Relaxed structures: Fd-3m ZnGa2O4(100) on Fm-3m GeTe(100)

1 cell of ZnGa2O4(100) on 2 of GeTe(100), with [01-1] along [001]; the film is strained by +1.0% and +1.0% in the plane and −1.2% along its normal. The learned potential PET-MAD placed the film on the substrate, for up to three pairs of terminations. DFT then relaxed up to 6 Å on each side of the interface, with the rest of the substrate held and the rest of the film rigid, and the same atoms of each slab alone.

The strained slab of Fd-3m ZnGa2O4(100) alone (18 Ga, 36 O and 9 Zn atoms), relaxed in r2SCAN+rVV10:
63
Lattice="4.2036 4.2036 0 -4.2036 4.2036 0 0 0 33.6" pbc="T T F"
O -0.138 4.731 7.236
O -3.507 4.227 7.597
Ga -1.777 4.439 7.681
Zn 0.88 5.264 8.696
Ga 0.205 0.361 9.398
O 0.4 2.297 9.543
O 2.39 4.431 9.605
O -1.87 4.697 9.612
O 0.037 6.74 9.716
Ga 2.249 2.421 9.831
Zn -0.718 3.456 10.651
O 0.124 0.275 11.525
O -1.952 2.387 11.739
O 2.443 2.619 11.7
Ga 2.377 4.617 11.669
O 0.38 4.701 11.744
Ga 0.258 6.718 11.666
Zn 1.254 1.395 12.696
O 2.257 4.706 13.637
O 0.358 6.596 13.637
Ga -1.845 2.499 13.719
Ga 0.257 4.6 13.718
O 0.157 2.605 13.8
O -1.743 4.495 13.799
Zn 3.409 3.549 14.746
O -1.738 2.6 15.694
O 0.151 4.498 15.693
Ga 0.258 2.498 15.775
Ga -1.844 4.6 15.774
O 0.363 0.498 15.855
O 2.253 2.397 15.855
Zn 1.306 5.652 16.802
O 0.358 2.393 17.749
O -1.946 4.706 17.749
Ga 0.257 0.397 17.83
Ga 2.358 2.498 17.831
O 2.46 4.495 17.911
O 0.157 6.809 17.912
Zn -0.794 3.55 18.858
O 0.151 0.295 19.805
O 2.465 2.6 19.806
Ga 2.359 4.6 19.886
Ga 0.258 6.701 19.887
O -1.95 2.397 19.967
O 0.363 4.701 19.967
Zn 1.253 1.502 20.904
Ga -1.826 2.5 21.934
O -1.72 4.521 21.905
Ga 0.275 4.581 21.937
O 2.246 4.708 21.865
O 0.358 6.576 21.862
O 0.139 2.632 22.078
Zn 3.311 3.467 22.947
Ga -1.92 4.712 23.778
O -1.802 2.722 23.884
O 0.354 0.421 23.981
O 0.089 4.568 24.01
O 2.154 2.36 24.07
Ga 0.218 2.543 24.207
Zn 0.952 6.063 24.917
Ga 0.084 0.31 25.907
O -0.161 2.035 26.004
O 0.421 7.091 26.373

The interface (18 Ga, 16 Ge, 36 O, 16 Te and 9 Zn atoms), relaxed in r2SCAN+rVV10:
95
Lattice="4.2036 4.2036 0 -4.2036 4.2036 0 0 0 56" pbc="T T F"
Te 0.001 4.084 7.068
Te 0.001 8.287 7.068
Ge -2.101 2.269 7.24
Ge 2.103 2.268 7.24
Ge -0.004 0.091 9.902
Ge -0.004 4.295 9.902
Te -2.101 6.205 10.021
Te 2.103 6.205 10.021
Te 0 0 13.044
Ge -2.102 2.102 13.044
Ge 2.102 2.102 13.044
Te 0 4.204 13.044
Ge 0 0 16.017
Te -2.102 2.102 16.017
Te 2.102 2.102 16.017
Ge 0 4.204 16.017
Te 0 0 18.989
Ge -2.102 2.102 18.989
Ge 2.102 2.102 18.989
Te 0 4.204 18.989
Ge 0 0 21.961
Te -2.102 2.102 21.961
Te 2.102 2.102 21.961
Ge 0 4.204 21.961
Ge -1.888 6.275 24.778
Te -0.036 4.211 24.889
Te 4.178 4.192 24.881
Ge -1.966 1.987 25.036
Te 2.043 6.145 27.878
Te 1.734 2.214 28.17
Ge 0.17 8.099 28.168
Ge -0.492 4.091 28.308
O 0.278 7.566 30.087
O -0.85 4.417 30.226
Ga -1.002 6.264 30.306
Zn -2.333 3.572 31.187
O -1.406 6.761 32.117
O -1.173 2.388 32.327
O 1.062 4.464 32.259
Ga 0.805 2.6 32.393
Ga 2.938 4.585 32.375
O -3.494 4.791 32.372
Zn -0.154 5.604 33.298
O 0.714 2.421 34.315
O 3.063 4.713 34.308
Ga -1.287 2.51 34.367
O -1.369 4.511 34.42
Ga -3.354 4.629 34.364
O 0.936 6.826 34.418
Zn 1.887 3.572 35.417
O -1.37 2.624 36.332
O -3.27 4.514 36.332
Ga -1.269 4.62 36.413
Ga 0.833 6.721 36.413
O 0.733 4.726 36.495
O -1.167 6.616 36.494
Zn -0.218 1.467 37.441
O -1.162 4.721 38.389
O 0.727 6.62 38.388
O 0.939 2.619 38.55
Ga 0.834 4.619 38.469
Ga -1.268 6.721 38.469
O 2.829 4.518 38.55
Zn -2.321 3.569 39.497
O 0.934 4.513 40.444
O -1.37 6.827 40.444
Ga 0.833 2.518 40.525
Ga 2.934 4.62 40.525
O -1.167 2.413 40.606
O -3.471 4.726 40.607
Zn -0.218 5.671 41.553
O 0.727 2.416 42.5
O 3.041 4.721 42.501
Ga -1.268 2.517 42.581
Ga -3.37 4.619 42.581
O -1.374 4.518 42.662
O 0.939 6.822 42.662
Zn 1.878 3.575 43.571
O -1.37 2.623 44.566
O -3.269 4.509 44.563
Ga -1.278 4.634 44.628
Ga 0.851 6.712 44.645
O 0.717 4.716 44.676
O -1.149 6.635 44.657
Zn -0.262 1.414 45.661
Ga 0.821 4.571 46.622
O -1.139 4.805 46.595
Ga -1.266 6.798 46.584
O 0.715 6.589 46.66
O 0.972 2.583 46.833
O 2.725 4.483 46.76
Zn -2.296 3.613 47.867
Ga 0.097 1.841 48.559
O -0.798 3.248 48.932
O -3.57 4.471 48.903

The strained slab of Fd-3m ZnGa2O4(100) alone (18 Ga, 36 O and 9 Zn atoms), relaxed in r2SCAN+rVV10:
63
Lattice="4.2036 4.2036 0 -4.2036 4.2036 0 0 0 32" pbc="T T F"
O -2.016 5.114 6.581
O 0.983 6.501 6.608
Ga -0.6 5.993 6.952
Zn -2.373 3.598 7.621
O 0.957 4.413 8.741
O -1.344 6.866 8.67
O -1.151 2.409 8.842
Ga 0.874 2.508 8.871
Ga 2.845 4.631 8.912
O -3.566 4.752 8.902
Zn -0.175 5.632 9.827
O 0.722 2.406 10.82
Ga -1.274 2.546 10.846
O 3.009 4.748 10.839
O -1.387 4.526 10.931
Ga -3.397 4.616 10.861
O 0.929 6.831 10.935
Zn 1.864 3.57 11.914
O -1.382 2.631 12.833
O -3.282 4.52 12.833
Ga -1.281 4.627 12.915
Ga 0.821 6.728 12.914
O 0.721 4.733 12.996
O -1.179 6.623 12.995
Zn -0.23 1.474 13.942
O -1.174 4.728 14.89
O 0.715 6.627 14.889
Ga 0.822 4.626 14.97
Ga -1.28 6.728 14.97
O 0.927 2.626 15.051
O 2.817 4.525 15.051
Zn -2.333 3.576 15.998
O 0.922 4.52 16.945
O -1.382 6.834 16.945
Ga 0.821 2.525 17.026
Ga 2.922 4.627 17.026
O -1.179 2.419 17.107
O -3.483 4.733 17.108
Zn -0.23 5.678 18.054
O 0.715 2.423 19.001
O 3.029 4.728 19.002
Ga -1.28 2.524 19.082
Ga -3.382 4.626 19.082
O -1.386 4.525 19.163
O 0.927 6.829 19.163
Zn 1.866 3.582 20.072
O -1.382 2.63 21.067
O -3.281 4.516 21.064
Ga -1.29 4.641 21.129
Ga 0.84 6.719 21.146
O 0.705 4.723 21.177
O -1.161 6.642 21.158
Zn -0.274 1.421 22.162
Ga 0.809 4.578 23.123
O -1.151 4.812 23.096
Ga -1.277 6.804 23.085
O 0.703 6.596 23.161
O 0.96 2.59 23.334
O 2.713 4.49 23.261
Zn -2.308 3.62 24.368
Ga 0.085 1.847 25.061
O -0.81 3.255 25.434
O -3.582 4.478 25.404
